Relaxed structures from a DFT study of N on Te's site in free-standing monolayer GaTe

They can include metastable forms and reference structures, such as a clean host or a free molecule. Learned potentials proposed many of the starting structures, and made any amorphous part.

A slab (Ga72NTe71, charge -1), relaxed in r2SCAN+rVV10:
144
Lattice="24.3866 0 0 -12.1933 21.1194 0 0 0 21" pbc="T T F"
Te 0 2.346 7.877
Te 4.057 2.345 8.107
Te 20.33 2.345 8.106
Te -2.028 5.859 8.107
Te 2.028 5.859 8.107
Te 0 9.399 8.123
Te -6.085 19.939 8.122
Te 6.086 19.939 8.123
Te -10.163 19.952 8.107
Te 10.165 19.952 8.108
Te 8.122 2.349 8.169
Te 16.265 2.349 8.169
Te 12.193 2.351 8.183
Te 6.096 5.865 8.152
Te 10.16 5.865 8.185
Te 14.227 5.866 8.186
Te 18.291 5.865 8.154
Te -4.063 9.378 8.169
Te 4.064 9.378 8.168
Te 8.128 9.385 8.185
Te 12.194 9.385 8.193
Te 16.259 9.385 8.186
Te -6.101 12.903 8.183
Te -2.035 12.907 8.162
Te 2.035 12.907 8.162
Te 6.101 12.903 8.183
Te 10.162 12.907 8.185
Te 14.225 12.906 8.186
Te -8.135 16.43 8.169
Te -4.064 16.422 8.163
Te 0 16.426 8.167
Te 4.065 16.423 8.162
Te 8.135 16.43 8.168
Te 12.193 16.427 8.152
Te -2.029 19.947 8.162
Te 2.03 19.947 8.162
Ga 0 0.096 9.334
Ga -1.948 3.47 9.334
Ga 1.948 3.47 9.335
Ga 4.064 0 9.37
Ga 20.324 0.001 9.37
Ga 6.056 3.509 9.402
Ga 10.149 3.513 9.437
Ga 14.238 3.513 9.437
Ga 18.331 3.509 9.403
Ga -4.035 7.009 9.403
Ga 0 7.037 9.37
Ga 4.036 7.009 9.402
Ga 8.113 7.03 9.432
Ga 12.194 7.034 9.445
Ga 16.274 7.03 9.433
Ga -6.085 10.551 9.437
Ga -2.022 10.552 9.41
Ga 2.022 10.552 9.41
Ga 6.085 10.551 9.437
Ga 10.157 10.561 9.444
Ga 14.23 10.561 9.445
Ga -8.13 14.092 9.437
Ga -4.062 14.08 9.426
Ga 0 14.076 9.42
Ga 4.062 14.08 9.425
Ga 8.13 14.093 9.437
Ga 12.194 14.098 9.432
Ga -10.173 17.639 9.402
Ga -6.098 17.612 9.41
Ga -2.035 17.6 9.42
Ga 2.035 17.601 9.42
Ga 6.098 17.611 9.41
Ga 10.173 17.638 9.403
Ga -4.076 21.113 9.41
Ga 0.001 21.116 9.425
Ga 4.076 21.113 9.41
Ga 0.001 0.517 11.749
Ga 4.049 0.009 11.796
Ga 20.34 0.009 11.796
Ga -1.585 3.261 11.75
Ga 1.584 3.262 11.75
Ga 5.972 3.503 11.828
Ga 18.414 3.502 11.828
Ga -3.988 6.94 11.828
Ga 3.989 6.941 11.827
Ga 0 7.02 11.796
Ga -2.018 10.541 11.837
Ga 2.019 10.541 11.837
Ga 0 14.072 11.847
Ga -6.106 17.62 11.837
Ga -2.038 17.602 11.847
Ga 2.039 17.602 11.847
Ga 6.106 17.62 11.837
Ga -10.209 17.714 11.828
Ga 10.209 17.714 11.828
Ga -4.087 21.116 11.837
Ga 4.088 21.116 11.837
Ga 10.128 3.51 11.864
Ga 14.259 3.51 11.864
Ga 8.099 7.022 11.858
Ga 12.193 7.03 11.871
Ga 16.288 7.022 11.859
Ga -6.072 10.535 11.864
Ga 6.072 10.535 11.863
Ga 10.154 10.563 11.871
Ga 14.233 10.563 11.871
Ga -8.137 14.113 11.864
Ga -4.063 14.08 11.851
Ga 4.063 14.08 11.85
Ga 8.137 14.113 11.863
Ga 12.193 14.114 11.859
Ga 0.001 21.117 11.851
N 0 2.347 12.285
Te 3.876 2.345 13.003
Te 20.511 2.346 13.005
Te -1.937 5.703 13.004
Te 1.939 5.704 13.004
Te -10.255 20.109 13.003
Te 10.256 20.108 13.003
Te 8.054 2.345 13.083
Te 12.193 2.345 13.106
Te 16.332 2.345 13.083
Te 6.057 5.843 13.097
Te 18.331 5.842 13.097
Te 10.146 5.86 13.117
Te 14.241 5.86 13.117
Te -4.026 9.322 13.084
Te 4.027 9.322 13.083
Te 0 9.358 13.09
Te 8.117 9.376 13.117
Te 12.193 9.386 13.123
Te 16.27 9.376 13.117
Te -6.096 12.906 13.106
Te -2.033 12.893 13.1
Te 2.033 12.893 13.099
Te 6.096 12.906 13.105
Te 10.164 12.922 13.117
Te 14.223 12.922 13.117
Te -4.076 16.431 13.099
Te 0 16.425 13.099
Te 4.076 16.431 13.099
Te -8.165 16.49 13.083
Te 8.165 16.49 13.083
Te 12.193 16.472 13.098
Te -6.12 19.959 13.091
Te -2.042 19.952 13.099
Te 2.043 19.952 13.1
Te 6.121 19.959 13.09

A slab (Ga72NTe71, charge -1), relaxed in HSE06:
144
Lattice="24.5458 0 0 -12.2729 21.2573 0 0 0 21" pbc="T T F"
Te 0.001 2.361 7.868
Te 4.084 2.36 8.101
Te 20.463 2.36 8.099
Te -2.04 5.9 8.1
Te 2.041 5.899 8.1
Te 0 9.461 8.123
Te -10.23 20.083 8.101
Te -6.124 20.069 8.122
Te 6.125 20.069 8.122
Te 10.23 20.082 8.101
Te 8.175 2.365 8.167
Te 12.273 2.366 8.182
Te 16.371 2.365 8.167
Te 6.135 5.904 8.152
Te 10.227 5.904 8.185
Te 14.32 5.904 8.184
Te 18.411 5.904 8.151
Te -4.09 9.44 8.167
Te 4.091 9.44 8.167
Te 8.181 9.446 8.185
Te 12.273 9.447 8.192
Te 16.365 9.446 8.184
Te -6.14 12.988 8.181
Te -2.048 12.992 8.161
Te 2.048 12.992 8.161
Te 6.141 12.988 8.182
Te 10.228 12.991 8.185
Te 14.318 12.991 8.184
Te -8.188 16.537 8.167
Te -4.09 16.53 8.161
Te 0 16.533 8.167
Te 4.091 16.53 8.161
Te 8.189 16.537 8.167
Te 12.273 16.534 8.152
Te -2.042 20.077 8.161
Te 2.043 20.077 8.161
Ga 0 0.095 9.321
Ga -1.961 3.494 9.317
Ga 1.961 3.495 9.318
Ga 4.088 0.001 9.359
Ga 20.458 0.002 9.359
Ga 6.095 3.531 9.392
Ga 10.216 3.536 9.429
Ga 14.331 3.536 9.429
Ga 18.452 3.531 9.391
Ga -4.06 7.055 9.391
Ga 0 7.082 9.359
Ga 4.061 7.055 9.392
Ga 8.166 7.076 9.424
Ga 12.273 7.08 9.436
Ga 16.38 7.076 9.423
Ga -6.125 10.621 9.428
Ga -2.035 10.622 9.402
Ga 2.036 10.622 9.402
Ga 6.125 10.621 9.429
Ga 10.223 10.631 9.436
Ga 14.323 10.631 9.436
Ga -8.182 14.185 9.428
Ga -4.088 14.173 9.417
Ga 0 14.168 9.412
Ga 4.089 14.173 9.417
Ga 8.183 14.185 9.428
Ga 12.273 14.19 9.423
Ga -6.137 17.726 9.401
Ga -2.048 17.716 9.412
Ga 2.049 17.716 9.412
Ga 6.138 17.726 9.401
Ga -10.238 17.755 9.392
Ga 10.239 17.755 9.393
Ga -4.102 21.252 9.402
Ga 0 21.254 9.417
Ga 4.102 21.251 9.401
Ga 4.071 0.011 11.812
Ga 20.476 0.01 11.811
Ga 0 0.529 11.76
Ga -1.591 3.282 11.758
Ga 1.59 3.282 11.757
Ga 6.01 3.524 11.843
Ga 18.536 3.524 11.842
Ga -4.011 6.986 11.843
Ga 4.012 6.986 11.843
Ga 0 7.063 11.811
Ga -10.274 17.833 11.843
Ga 10.275 17.834 11.844
Ga 10.194 3.532 11.881
Ga 14.352 3.532 11.881
Ga 8.151 7.067 11.876
Ga 12.273 7.076 11.888
Ga 16.395 7.067 11.875
Ga -6.111 10.605 11.88
Ga -2.032 10.609 11.854
Ga 2.032 10.609 11.854
Ga 6.112 10.605 11.881
Ga 10.22 10.633 11.888
Ga 14.326 10.633 11.888
Ga -8.189 14.205 11.88
Ga -4.089 14.172 11.868
Ga 0 14.164 11.864
Ga 4.09 14.172 11.868
Ga 8.19 14.205 11.88
Ga 12.273 14.207 11.875
Ga -6.146 17.736 11.854
Ga -2.052 17.718 11.864
Ga 2.052 17.718 11.865
Ga 6.146 17.735 11.854
Ga -4.114 21.255 11.854
Ga 0 21.255 11.868
Ga 4.115 21.255 11.853
N 0 2.364 12.275
Te 3.898 2.362 13.01
Te 20.647 2.362 13.008
Te -1.95 5.74 13.011
Te 1.95 5.74 13.011
Te -10.323 20.242 13.011
Te 10.323 20.242 13.012
Te 8.108 2.361 13.091
Te 12.273 2.36 13.116
Te 16.439 2.361 13.091
Te 6.094 5.88 13.104
Te 10.212 5.898 13.126
Te 14.334 5.898 13.126
Te 18.452 5.88 13.103
Te -4.053 9.383 13.091
Te 0 9.418 13.097
Te 4.054 9.383 13.091
Te 8.169 9.437 13.126
Te 12.273 9.447 13.132
Te 16.377 9.437 13.126
Te -6.135 12.991 13.115
Te -2.046 12.978 13.109
Te 2.046 12.978 13.109
Te 6.136 12.991 13.116
Te 10.231 13.007 13.126
Te 14.316 13.007 13.126
Te -4.102 16.539 13.109
Te 0 16.533 13.108
Te 4.102 16.539 13.109
Te -8.219 16.598 13.091
Te 8.219 16.598 13.091
Te 12.273 16.583 13.104
Te -6.162 20.091 13.097
Te -2.056 20.083 13.109
Te 2.057 20.083 13.109
Te 6.163 20.091 13.096

A slab (Ga72NTe71, charge -2, net moment 1 μB), relaxed in r2SCAN+rVV10:
144
Lattice="24.3866 0 0 -12.1933 21.1194 0 0 0 21" pbc="T T F"
Te 0 2.346 7.879
Te 4.057 2.352 8.093
Te 20.331 2.352 8.093
Te -2.032 5.856 8.093
Te 2.033 5.857 8.092
Te 6.091 5.862 8.14
Te 18.297 5.862 8.14
Te 0 9.404 8.114
Te 12.193 16.434 8.142
Te -10.169 19.949 8.094
Te -6.082 19.938 8.116
Te 6.083 19.937 8.116
Te 10.17 19.948 8.094
Te 8.122 2.348 8.174
Te 16.266 2.348 8.174
Te 12.194 2.358 8.171
Te 10.165 5.862 8.175
Te 14.222 5.862 8.175
Te -4.062 9.377 8.175
Te 4.063 9.377 8.175
Te 8.128 9.391 8.175
Te 12.194 9.386 8.197
Te 16.259 9.391 8.175
Te -6.107 12.899 8.172
Te -2.029 12.905 8.153
Te 2.03 12.905 8.154
Te 6.108 12.899 8.171
Te 10.157 12.904 8.176
Te 14.231 12.904 8.176
Te -8.135 16.43 8.175
Te -4.064 16.429 8.153
Te 0 16.425 8.177
Te 4.064 16.429 8.153
Te 8.135 16.43 8.175
Te -2.034 19.943 8.153
Te 2.035 19.943 8.153
Ga 0 0.093 9.332
Ga -1.95 3.473 9.335
Ga 1.952 3.475 9.332
Ga 4.059 0.003 9.365
Ga 12.194 -0.002 9.421
Ga 20.328 0.003 9.364
Ga 6.05 3.511 9.397
Ga 10.153 3.515 9.433
Ga 14.234 3.515 9.434
Ga 18.338 3.511 9.396
Ga -4.034 7.001 9.397
Ga 0 7.036 9.364
Ga 4.035 7.002 9.397
Ga 8.113 7.03 9.426
Ga 12.194 7.029 9.44
Ga 16.275 7.029 9.426
Ga -6.089 10.554 9.434
Ga -2.017 10.554 9.407
Ga 2.018 10.554 9.407
Ga 6.09 10.554 9.434
Ga 10.153 10.564 9.44
Ga 14.235 10.564 9.44
Ga -8.129 14.087 9.434
Ga -4.064 14.08 9.421
Ga 0 14.07 9.42
Ga 4.065 14.08 9.421
Ga 8.13 14.087 9.434
Ga 12.194 14.099 9.426
Ga -10.178 17.643 9.399
Ga -6.094 17.614 9.407
Ga -2.04 17.603 9.42
Ga 2.04 17.603 9.42
Ga 6.094 17.614 9.407
Ga 10.178 17.642 9.399
Ga -4.076 21.108 9.407
Ga 4.076 21.108 9.407
Ga 1.583 3.26 11.749
Ga 4.044 0.013 11.8
Ga 20.345 0.013 11.799
Ga 0.002 0.515 11.75
Ga -1.584 3.259 11.752
Ga 5.967 3.501 11.825
Ga 18.42 3.502 11.824
Ga -3.984 6.933 11.824
Ga 3.985 6.932 11.824
Ga 0.001 7.015 11.8
Ga -2.014 10.543 11.835
Ga 2.015 10.543 11.835
Ga 0 14.065 11.849
Ga -6.101 17.623 11.835
Ga -2.043 17.605 11.849
Ga 2.044 17.605 11.849
Ga 6.102 17.623 11.836
Ga -10.211 17.721 11.826
Ga 10.211 17.721 11.827
Ga -4.086 21.11 11.835
Ga 4.088 21.11 11.835
Ga 10.133 3.509 11.862
Ga 14.254 3.509 11.862
Ga 8.097 7.02 11.861
Ga 12.194 7.025 11.867
Ga 16.29 7.02 11.861
Ga -6.073 10.539 11.863
Ga 6.074 10.539 11.863
Ga 10.149 10.566 11.868
Ga 14.238 10.566 11.868
Ga -8.134 14.108 11.863
Ga -4.063 14.08 11.857
Ga 4.064 14.08 11.856
Ga 8.134 14.108 11.863
Ga 12.194 14.117 11.862
Ga 0.001 21.117 11.856
N 0 2.345 12.284
Te 3.873 2.356 13.008
Te 20.512 2.355 13.01
Te -1.943 5.696 13.009
Te 1.944 5.696 13.009
Te -10.262 20.106 13.011
Te 10.264 20.106 13.01
Te 8.054 2.344 13.07
Te 16.333 2.344 13.07
Te 12.193 2.352 13.115
Te 6.048 5.837 13.101
Te 18.34 5.837 13.101
Te 10.152 5.856 13.12
Te 14.236 5.856 13.12
Te -4.025 9.319 13.07
Te 4.026 9.319 13.07
Te 0 9.363 13.093
Te 8.116 9.382 13.121
Te 12.194 9.385 13.109
Te 16.271 9.382 13.121
Te -6.102 12.901 13.116
Te -2.027 12.887 13.108
Te 2.028 12.887 13.107
Te 6.103 12.901 13.116
Te 10.158 12.918 13.121
Te 14.229 12.919 13.121
Te -4.077 16.439 13.108
Te 0 16.425 13.089
Te 4.078 16.439 13.108
Te -8.165 16.49 13.071
Te 8.165 16.49 13.071
Te 12.193 16.483 13.102
Te -2.049 19.95 13.108
Te 2.051 19.95 13.108
Te -6.116 19.957 13.093
Te 6.117 19.957 13.092

A slab (Ga72NTe71, charge +1), relaxed in rev-vdW-DF2:
144
Lattice="24.6431 0 0 -12.3216 21.3416 0 0 0 21" pbc="T T F"
Te 0 2.372 7.895
Te 4.128 2.369 8.048
Te 20.514 2.369 8.049
Te -2.062 5.948 8.047
Te 2.063 5.948 8.046
Te 6.178 5.938 8.03
Te 18.465 5.938 8.03
Te 0 9.519 8.01
Te 12.322 16.58 8.03
Te -10.255 20.139 8.049
Te -6.132 20.14 8.013
Te 6.132 20.139 8.013
Te 10.255 20.138 8.049
Te 8.219 2.372 8.061
Te 12.321 2.376 8.092
Te 16.424 2.372 8.06
Te 10.27 5.929 8.093
Te 14.373 5.929 8.093
Te -4.11 9.489 8.059
Te 4.11 9.489 8.059
Te 8.216 9.487 8.093
Te 12.322 9.485 8.103
Te 16.427 9.487 8.093
Te -6.165 13.04 8.093
Te -2.056 13.046 8.066
Te 2.056 13.045 8.066
Te 6.165 13.04 8.093
Te 10.267 13.04 8.094
Te 14.376 13.04 8.094
Te -8.213 16.595 8.061
Te -4.106 16.595 8.067
Te 0 16.599 8.075
Te 4.106 16.595 8.066
Te 8.213 16.595 8.061
Te -2.05 20.157 8.067
Te 2.049 20.157 8.066
Ga 0 0.037 9.226
Ga -2.021 3.539 9.225
Ga 2.021 3.539 9.227
Ga 6.173 3.578 9.319
Ga 18.469 3.578 9.319
Ga 4.132 7.114 9.318
Ga 20.511 7.115 9.318
Ga 0.001 7.16 9.281
Ga -2.05 10.673 9.332
Ga 2.05 10.672 9.332
Ga 0 14.225 9.347
Ga -6.157 17.787 9.334
Ga -2.056 17.786 9.348
Ga 2.056 17.786 9.348
Ga 6.157 17.786 9.334
Ga 10.28 17.762 9.319
Ga 14.363 17.763 9.319
Ga -8.175 21.319 9.285
Ga -4.107 21.338 9.334
Ga 4.107 21.338 9.334
Ga 8.174 21.319 9.284
Ga 10.262 3.555 9.364
Ga 14.381 3.555 9.363
Ga 8.211 7.112 9.357
Ga 12.322 7.112 9.374
Ga 16.432 7.112 9.357
Ga -6.155 10.667 9.363
Ga 6.155 10.667 9.363
Ga 10.266 10.672 9.374
Ga 14.377 10.672 9.374
Ga -8.215 14.235 9.364
Ga -4.104 14.229 9.353
Ga 4.104 14.229 9.353
Ga 8.216 14.235 9.364
Ga 12.322 14.232 9.358
Ga 0 21.338 9.353
Ga 0 0.476 11.719
Ga -1.641 3.32 11.718
Ga 1.641 3.321 11.718
Ga 0.001 7.143 11.741
Ga -8.189 21.328 11.745
Ga 8.189 21.327 11.745
Ga 8.202 0.002 11.791
Ga 12.321 0 11.81
Ga 16.441 0.001 11.791
Ga 6.086 3.573 11.773
Ga 10.239 3.552 11.823
Ga 14.404 3.552 11.823
Ga 18.556 3.574 11.773
Ga 4.085 7.041 11.772
Ga 20.558 7.041 11.772
Ga 8.196 7.103 11.817
Ga 12.322 7.108 11.832
Ga 16.446 7.104 11.816
Ga -6.142 10.648 11.823
Ga 6.142 10.648 11.823
Ga -2.048 10.659 11.79
Ga 2.048 10.659 11.79
Ga 10.263 10.673 11.832
Ga 14.38 10.674 11.832
Ga -4.107 14.228 11.81
Ga 0 14.221 11.806
Ga 4.107 14.228 11.81
Ga 12.322 14.248 11.818
Ga -8.225 14.256 11.824
Ga 8.225 14.256 11.824
Ga -6.168 17.796 11.792
Ga -2.06 17.788 11.806
Ga 2.06 17.788 11.806
Ga 6.168 17.795 11.791
Ga 10.32 17.84 11.773
Ga 14.323 17.84 11.773
N 0 2.373 12.107
Te 3.921 2.372 12.919
Te 20.72 2.372 12.917
Te -1.96 5.769 12.917
Te 1.961 5.769 12.918
Te -10.36 20.316 12.918
Te 10.36 20.316 12.917
Te 8.138 2.369 13.07
Te 12.321 2.371 13.084
Te 16.505 2.368 13.069
Te 6.13 5.91 13.094
Te 10.253 5.923 13.097
Te 14.39 5.923 13.097
Te 18.514 5.911 13.093
Te -4.066 9.42 13.068
Te 4.066 9.42 13.068
Te 0 9.467 13.075
Te 8.202 9.475 13.097
Te 12.322 9.485 13.105
Te 16.441 9.475 13.097
Te -6.16 13.042 13.084
Te -2.054 13.026 13.079
Te 2.054 13.026 13.079
Te 6.16 13.043 13.084
Te 10.271 13.058 13.098
Te 14.373 13.058 13.098
Te -4.121 16.606 13.08
Te 0 16.599 13.077
Te 4.121 16.606 13.08
Te 12.322 16.634 13.095
Te -8.25 16.667 13.07
Te 8.25 16.667 13.07
Te -6.176 20.165 13.078
Te -2.067 20.165 13.079
Te 2.067 20.165 13.08
Te 6.176 20.165 13.077

A slab (Ga72NTe71, net moment 1 μB), relaxed in rev-vdW-DF2:
144
Lattice="24.6431 0 0 -12.3216 21.3416 0 0 0 21" pbc="T T F"
Te 0 2.371 7.852
Te 4.116 2.37 8.063
Te 8.213 2.374 8.113
Te 12.321 2.377 8.135
Te 16.43 2.374 8.113
Te 20.528 2.369 8.062
Te -2.057 5.936 8.062
Te 2.057 5.936 8.061
Te 6.17 5.933 8.089
Te 10.269 5.929 8.137
Te 14.374 5.929 8.136
Te 18.473 5.933 8.089
Te -4.109 9.483 8.111
Te 0 9.51 8.058
Te 4.109 9.483 8.112
Te 8.216 9.486 8.137
Te 12.321 9.485 8.143
Te 16.427 9.486 8.136
Te -6.166 13.04 8.135
Te -2.057 13.046 8.111
Te 2.057 13.045 8.111
Te 6.166 13.039 8.135
Te 10.268 13.041 8.137
Te 14.375 13.04 8.137
Te -8.217 16.598 8.112
Te -4.106 16.595 8.112
Te 0 16.599 8.117
Te 4.106 16.594 8.112
Te 8.217 16.598 8.113
Te 12.322 16.588 8.089
Te -10.262 20.149 8.064
Te -6.139 20.143 8.059
Te 6.139 20.143 8.059
Te 10.262 20.149 8.065
Te -2.049 20.157 8.112
Te 2.049 20.157 8.112
Ga 0 0.074 9.261
Ga -1.989 3.52 9.26
Ga 1.989 3.52 9.26
Ga 0 7.136 9.322
Ga -8.195 21.33 9.324
Ga 8.194 21.331 9.324
Ga 6.145 3.562 9.364
Ga 10.259 3.553 9.408
Ga 14.384 3.554 9.407
Ga 18.499 3.562 9.363
Ga 4.104 7.097 9.363
Ga 8.207 7.11 9.402
Ga 12.321 7.112 9.417
Ga 16.436 7.109 9.402
Ga 20.539 7.097 9.363
Ga -6.153 10.665 9.407
Ga -2.046 10.668 9.375
Ga 2.046 10.668 9.375
Ga 6.154 10.665 9.408
Ga 10.267 10.672 9.417
Ga 14.377 10.671 9.417
Ga -8.216 14.237 9.408
Ga -4.105 14.229 9.397
Ga 0 14.225 9.391
Ga 4.105 14.229 9.397
Ga 8.216 14.237 9.408
Ga 12.322 14.236 9.402
Ga -6.159 17.793 9.376
Ga -2.055 17.786 9.391
Ga 2.055 17.786 9.391
Ga 6.159 17.793 9.377
Ga 10.281 17.794 9.365
Ga 14.362 17.795 9.364
Ga -4.114 21.336 9.376
Ga 0 21.339 9.397
Ga 4.113 21.336 9.376
Ga 0.001 0.482 11.733
Ga -1.637 3.317 11.732
Ga 1.636 3.318 11.732
Ga 8.196 -0.001 11.834
Ga 16.447 -0.002 11.834
Ga 6.06 3.559 11.819
Ga 18.583 3.559 11.818
Ga 4.059 7.025 11.818
Ga 20.584 7.026 11.817
Ga 0 7.119 11.778
Ga -2.043 10.655 11.833
Ga 2.043 10.655 11.833
Ga 0 14.22 11.849
Ga -6.169 17.801 11.834
Ga -2.06 17.788 11.849
Ga 2.06 17.788 11.849
Ga 6.169 17.801 11.834
Ga 10.321 17.87 11.819
Ga 14.323 17.87 11.818
Ga -8.208 21.339 11.78
Ga 8.209 21.339 11.78
Ga 12.322 -0.001 11.853
Ga 10.237 3.551 11.866
Ga 14.406 3.551 11.866
Ga 8.191 7.1 11.86
Ga 12.321 7.108 11.874
Ga 16.452 7.101 11.86
Ga -6.14 10.647 11.865
Ga 6.14 10.647 11.866
Ga 10.263 10.674 11.874
Ga 14.38 10.674 11.874
Ga -4.106 14.228 11.853
Ga 4.106 14.228 11.853
Ga -8.224 14.258 11.866
Ga 8.225 14.258 11.867
Ga 12.321 14.254 11.861
N 0 2.373 12.159
Te 3.912 2.371 12.982
Te 20.731 2.371 12.983
Te -1.956 5.76 12.981
Te 1.956 5.76 12.982
Te -10.364 20.324 12.982
Te 10.365 20.324 12.981
Te 8.135 2.369 13.104
Te 12.321 2.37 13.128
Te 16.507 2.369 13.104
Te 6.124 5.907 13.126
Te 10.253 5.923 13.141
Te 14.39 5.923 13.14
Te 18.519 5.907 13.126
Te -4.066 9.418 13.103
Te 4.066 9.418 13.103
Te 0 9.457 13.109
Te 8.202 9.475 13.141
Te 12.322 9.485 13.148
Te 16.441 9.475 13.14
Te -6.16 13.042 13.128
Te -2.054 13.026 13.121
Te 2.054 13.026 13.121
Te 6.16 13.042 13.128
Te 10.271 13.058 13.141
Te 14.372 13.058 13.14
Te -4.121 16.606 13.121
Te 0 16.599 13.121
Te 4.121 16.606 13.121
Te 12.322 16.641 13.127
Te -8.252 16.668 13.104
Te 8.252 16.668 13.105
Te -6.185 20.17 13.111
Te -2.067 20.164 13.121
Te 2.067 20.164 13.121
Te 6.185 20.17 13.111

A slab (Ga72NTe71, charge -1), relaxed in rev-vdW-DF2:
144
Lattice="24.6431 0 0 -12.3216 21.3416 0 0 0 21" pbc="T T F"
Te 0 2.371 7.847
Te 4.099 2.369 8.067
Te 8.207 2.374 8.135
Te 12.322 2.375 8.147
Te 16.436 2.374 8.135
Te 20.544 2.369 8.066
Te -2.048 5.922 8.066
Te 2.048 5.922 8.067
Te 6.159 5.927 8.116
Te 10.267 5.927 8.149
Te 14.377 5.927 8.149
Te 18.485 5.927 8.118
Te -4.106 9.477 8.135
Te 0 9.498 8.089
Te 4.107 9.477 8.134
Te 8.213 9.484 8.148
Te 16.431 9.484 8.149
Te -6.164 13.04 8.147
Te -2.056 13.044 8.128
Te 2.056 13.044 8.127
Te 6.164 13.04 8.147
Te 10.268 13.043 8.148
Te 14.376 13.043 8.149
Te -8.221 16.603 8.135
Te -4.106 16.595 8.128
Te 0 16.599 8.135
Te 4.107 16.595 8.127
Te 8.221 16.603 8.134
Te 12.322 16.601 8.116
Te -6.148 20.149 8.088
Te 6.149 20.149 8.089
Te -10.269 20.163 8.067
Te -2.05 20.157 8.128
Te 2.051 20.157 8.127
Te 10.271 20.163 8.068
Te 12.322 9.485 8.156
Ga 0 0.096 9.32
Ga -1.97 3.508 9.32
Ga 1.971 3.508 9.321
Ga 4.104 0.002 9.351
Ga 20.54 0.003 9.351
Ga 6.117 3.545 9.383
Ga 10.257 3.55 9.42
Ga 14.387 3.55 9.42
Ga 18.527 3.544 9.383
Ga -4.074 7.081 9.383
Ga 0 7.109 9.35
Ga 4.075 7.082 9.382
Ga 8.198 7.104 9.413
Ga 12.322 7.108 9.426
Ga 16.445 7.104 9.414
Ga -6.149 10.664 9.421
Ga -2.043 10.664 9.394
Ga 2.043 10.664 9.394
Ga 6.149 10.664 9.42
Ga 10.263 10.673 9.425
Ga 14.38 10.673 9.426
Ga -8.214 14.241 9.42
Ga -4.104 14.229 9.41
Ga 0 14.224 9.405
Ga 4.105 14.229 9.41
Ga 8.215 14.241 9.42
Ga 12.322 14.247 9.413
Ga -10.28 17.828 9.383
Ga -6.161 17.797 9.394
Ga -2.057 17.786 9.405
Ga 2.057 17.786 9.405
Ga 6.161 17.797 9.394
Ga 10.28 17.827 9.383
Ga -4.118 21.335 9.394
Ga 0 21.338 9.41
Ga 4.118 21.335 9.394
Ga 4.091 0.01 11.808
Ga 20.554 0.01 11.808
Ga 0.001 0.518 11.767
Ga -1.606 3.299 11.768
Ga 1.605 3.299 11.768
Ga 6.033 3.54 11.84
Ga 18.61 3.539 11.84
Ga -4.029 7.012 11.84
Ga 4.03 7.012 11.839
Ga 0 7.093 11.808
Ga -10.318 17.903 11.84
Ga 10.317 17.903 11.84
Ga 12.322 -0.002 11.867
Ga 10.235 3.547 11.878
Ga 14.408 3.547 11.878
Ga 8.185 7.096 11.87
Ga 12.322 7.105 11.883
Ga 16.458 7.097 11.871
Ga -6.136 10.647 11.878
Ga 6.136 10.647 11.877
Ga -2.041 10.652 11.851
Ga 2.041 10.652 11.851
Ga 10.26 10.675 11.883
Ga 14.383 10.675 11.883
Ga -4.106 14.228 11.867
Ga 0 14.22 11.863
Ga 4.106 14.228 11.866
Ga -8.222 14.261 11.878
Ga 8.223 14.261 11.878
Ga 12.322 14.262 11.87
Ga -6.17 17.805 11.851
Ga -2.06 17.788 11.863
Ga 2.061 17.788 11.863
Ga 6.17 17.805 11.851
Ga -4.129 21.339 11.851
Ga 4.13 21.339 11.851
N 0 2.372 12.291
Te 3.915 2.369 13.037
Te 20.728 2.37 13.038
Te -1.956 5.762 13.037
Te 1.957 5.763 13.037
Te -10.362 20.323 13.036
Te 10.363 20.322 13.036
Te 8.138 2.371 13.114
Te 12.321 2.37 13.141
Te 16.505 2.371 13.114
Te 6.12 5.905 13.128
Te 10.253 5.923 13.149
Te 14.39 5.923 13.149
Te 18.523 5.904 13.128
Te -4.069 9.419 13.114
Te 4.07 9.419 13.114
Te 0 9.456 13.12
Te 8.202 9.474 13.148
Te 16.441 9.474 13.149
Te -6.16 13.042 13.141
Te -2.054 13.029 13.134
Te 2.055 13.029 13.134
Te 6.16 13.042 13.14
Te 10.271 13.058 13.148
Te 14.372 13.058 13.149
Te -4.119 16.605 13.134
Te 0 16.599 13.132
Te 4.119 16.604 13.134
Te 12.322 16.646 13.129
Te -8.253 16.665 13.114
Te 8.253 16.664 13.114
Te -6.185 20.17 13.121
Te -2.064 20.163 13.134
Te 2.065 20.163 13.134
Te 6.187 20.17 13.12
Te 12.321 9.485 13.153
